Relaxed surfaces of LiSrIn4 (Cmcm)

Miller indices refer to the conventional cell with roughly a = 4.6 Å, b = 17.9 Å, c = 7.5 Å. A slab's termination, or an adsorbate's site, needn't be the most stable one. Unless it was free, the lattice is the bulk crystal's, which may come from another functional.

A (010) slab (32 In, 8 Li and 8 Sr atoms), relaxed in r2SCAN:
48
Lattice="7.6051 0 0 0 9.1927 0 0 0 32.9254" pbc="T T F"
In 4.004 0 7.925
In 7.403 0 7.925
In 5.704 2.218 9.057
In 5.704 6.974 9.057
Sr 1.901 2.23 9.632
Sr 1.901 6.963 9.632
In 4.242 4.596 10.641
In 7.165 4.596 10.641
In 4.272 0 11.055
In 7.136 0 11.055
Li 5.704 2.401 11.847
Li 5.704 6.792 11.847
Li 1.901 4.596 12.232
Li 1.901 0 12.414
In 0.438 2.295 13.276
In 3.365 2.295 13.276
In 0.438 6.897 13.276
In 3.365 6.897 13.276
Sr 5.704 0 14.387
Sr 5.704 4.596 14.399
In 1.901 4.596 15.118
In 1.901 0 15.157
In 0 2.302 16.463
In 3.803 2.302 16.463
In 0 6.89 16.463
In 3.803 6.89 16.463
In 5.704 0 17.768
In 5.704 4.596 17.808
Sr 1.901 0 18.539
Sr 1.901 4.596 18.526
In 4.24 2.295 19.649
In 7.168 2.295 19.649
In 4.24 6.897 19.649
In 7.168 6.897 19.649
Li 5.704 0 20.511
Li 5.704 4.596 20.693
Li 1.901 2.401 21.079
Li 1.901 6.792 21.079
In 0.469 0 21.871
In 3.333 0 21.871
In 0.44 4.596 22.284
In 3.363 4.596 22.284
Sr 5.704 2.23 23.293
Sr 5.704 6.963 23.293
In 1.901 2.218 23.868
In 1.901 6.974 23.868
In 0.202 0 25
In 3.601 0 25

A (010) slab (16 In, 4 Li and 4 Sr atoms), relaxed in r2SCAN:
24
Lattice="4.5963 0 0 0 7.6051 0 0 0 32.2955" pbc="T T F"
Li 0 1.901 7.579
In 2.298 0.42 8.719
In 2.298 3.382 8.719
Sr 0 5.704 9.63
In 0 1.901 10.439
In 2.298 0.031 11.797
In 2.298 3.772 11.797
In 0 5.704 13.044
Sr 0 1.901 13.891
In 2.298 4.232 14.936
In 2.298 7.175 14.936
Li 0 5.704 15.825
Li 2.298 1.901 16.471
In 0 0.43 17.359
In 0 3.373 17.359
Sr 2.298 5.704 18.404
In 2.298 1.901 19.251
In 0 3.833 20.498
In 0 7.574 20.498
In 2.298 5.704 21.857
Sr 2.298 1.901 22.665
In 0 4.223 23.577
In 0 7.185 23.577
Li 2.298 5.704 24.717

A (150) slab (32 In, 8 Li and 8 Sr atoms), relaxed in r2SCAN:
48
Lattice="7.6051 0 0 0 14.4508 0 0 0 25.6559" pbc="T T F"
Li 5.704 11.438 7.569
In 5.704 6.156 8.269
In 4.253 9.029 8.419
In 7.155 9.029 8.419
Sr 5.704 0.574 8.536
Sr 1.901 6.52 8.741
In 4.071 3.561 8.829
In 7.336 3.561 8.829
In 0.457 12.664 8.805
In 3.345 12.664 8.805
In 1.901 1.072 8.921
Li 1.901 10.197 9.15
Li 5.704 7.851 10.597
Sr 5.704 11.471 11.073
In 4.25 5.507 11.237
In 7.158 5.507 11.237
In 5.704 2.482 11.325
In 0.187 0.016 11.475
In 3.615 0.016 11.475
In 0.432 8.974 11.49
In 3.371 8.974 11.49
In 1.901 11.825 11.631
Sr 1.901 3.083 11.779
Li 1.901 6.581 12.22
Li 5.704 4.215 13.436
Sr 5.704 7.713 13.876
In 5.704 13.421 14.025
In 4.234 1.821 14.166
In 7.173 1.821 14.166
In 3.99 10.78 14.181
In 7.418 10.78 14.181
In 1.901 8.314 14.33
In 0.448 5.289 14.419
In 3.355 5.289 14.419
Sr 1.901 13.775 14.583
Li 1.901 2.945 15.059
Li 5.704 0.599 16.506
In 5.704 9.724 16.735
In 0.269 7.235 16.827
In 3.534 7.235 16.827
Sr 5.704 4.276 16.915
In 4.26 12.583 16.851
In 7.148 12.583 16.851
Sr 1.901 10.222 17.12
In 0.45 1.767 17.237
In 3.352 1.767 17.237
In 1.901 4.64 17.387
Li 1.901 13.809 18.087

A (100) slab (40 In, 10 Li and 10 Sr atoms), relaxed in r2SCAN:
60
Lattice="7.6051 0 0 0 17.5254 0 0 0 24.5927" pbc="T T F"
Li 1.901 4.69 7.291
Li 5.704 12.835 7.291
In 4.262 3.037 7.61
In 7.146 3.037 7.61
Sr 5.704 6.535 7.563
Sr 1.901 10.991 7.563
In 0.459 14.489 7.61
In 3.344 14.489 7.61
In 1.901 7.521 7.794
In 5.704 10.005 7.794
In 0 0 7.947
In 3.803 0 7.947
In 0.446 5.542 9.844
In 3.356 5.542 9.844
In 4.249 11.983 9.844
In 7.159 11.983 9.844
In 0 8.763 9.909
In 3.803 8.763 9.909
In 5.704 1.288 10.009
Sr 1.901 2.169 10.012
Li 5.704 4.047 10.003
Li 1.901 13.478 10.003
Sr 5.704 15.357 10.012
In 1.901 16.237 10.009
In 0 0 12.296
In 3.803 0 12.296
In 4.236 3.171 12.296
In 7.172 3.171 12.296
Li 1.901 4.757 12.296
Sr 5.704 6.632 12.296
In 1.901 7.53 12.296
In 5.704 9.995 12.296
Sr 1.901 10.893 12.296
Li 5.704 12.769 12.296
In 0.434 14.354 12.296
In 3.369 14.354 12.296
In 5.704 1.288 14.584
Sr 1.901 2.169 14.58
Li 5.704 4.047 14.59
Li 1.901 13.478 14.59
Sr 5.704 15.357 14.58
In 1.901 16.237 14.584
In 0.446 5.542 14.749
In 3.356 5.542 14.749
In 0 8.763 14.683
In 3.803 8.763 14.683
In 4.249 11.983 14.749
In 7.159 11.983 14.749
In 0 0 16.646
In 3.803 0 16.646
In 1.901 7.521 16.798
In 5.704 10.005 16.798
In 4.262 3.037 16.983
In 7.146 3.037 16.983
Sr 5.704 6.535 17.029
Sr 1.901 10.991 17.029
In 0.459 14.489 16.983
In 3.344 14.489 16.983
Li 1.901 4.69 17.301
Li 5.704 12.835 17.301

A (112) slab (32 In, 8 Li and 8 Sr atoms), relaxed in r2SCAN:
48
Lattice="9.0591 0 0 -2.3321 11.7006 0 0 0 25.7728" pbc="T T F"
Li 4.557 4.418 7.539
In 6.573 2.385 7.637
In 4.744 7.372 8.246
Sr 5.274 10.71 8.173
In 7.114 5.14 8.485
Li 4.521 0.491 8.638
In -1.264 8.102 8.743
In 1.897 9.296 8.665
In -0.493 11.17 8.812
In 0.174 2.076 8.928
Sr 1.356 5.739 8.956
In 3.084 2.849 9.344
In 4.682 5.376 10.449
Li 3.308 7.907 10.795
In 3.428 10.764 11.047
Sr 6.393 2.435 11.244
In 5.966 8.468 11.197
In 3.061 0.733 11.364
In 7.85 5.789 11.447
In 6.66 11.563 11.454
In 0.661 3.154 11.741
Sr 0.243 9.054 11.934
Li 3.342 3.538 12.222
In 1.895 6.073 12.335
In 3.666 9.007 13.438
Li 2.219 11.541 13.551
Sr 5.318 6.026 13.838
In 7.232 0.225 14.032
In 7.96 3.517 14.319
In 6.77 9.29 14.326
In 4.832 2.645 14.409
Sr 1.5 0.943 14.528
In -0.405 6.611 14.576
In 2.133 4.315 14.726
Li 2.253 7.172 14.978
In 0.879 9.704 15.323
In 4.809 0.53 16.429
In 7.719 1.303 16.845
Sr 4.205 9.34 16.817
In 6.054 3.909 16.961
In 6.825 6.977 17.03
Li 3.372 2.888 17.135
In 3.664 5.783 17.107
In -1.553 9.939 17.287
In 0.817 7.708 17.527
Sr 0.287 4.369 17.6
In 1.321 0.994 18.136
Li 1.004 10.661 18.234

A (041) slab (24 In, 6 Li and 6 Sr atoms), relaxed in r2SCAN with the first 12 atoms held:
36
Lattice="4.5963 0 0 -2.2982 17.5539 0 0 0 25.9225" pbc="T T F"
In 0 6.667 11.496
In 2.298 4.374 11.668
In 0 2.081 11.839
Sr 0 10.359 12.706
In 0 17.416 12.743
In 2.298 12.926 12.92
Li 0 14.641 12.89
In 2.298 7.669 13.566
Li 0 0.697 14.242
In 2.298 2.412 14.212
Sr 0 4.979 14.426
In 2.298 15.476 14.389
In 0 0.026 7.695
In 2.298 13.342 8.091
In 0 15.414 8.151
In 0 10.883 8.628
Li 0 7.974 8.735
Sr 0 3.577 8.843
In 2.298 6.124 9.226
In 2.298 0.976 9.767
Li 2.298 11.607 10.359
In 2.298 8.803 10.523
In 0 13.259 10.533
Sr 2.298 15.886 10.814
In 0 13.343 15.304
In 2.298 11.18 15.473
In 0 8.659 15.768
In 0 2.116 16.575
Sr 0 16.921 16.573
In 2.298 6.515 16.805
Li 2.298 3.621 16.878
In 2.298 14.141 17.196
In 0 4.879 17.905
In 2.298 9.27 17.893
Sr 0 11.704 18.195
Li 0 7.606 18.57
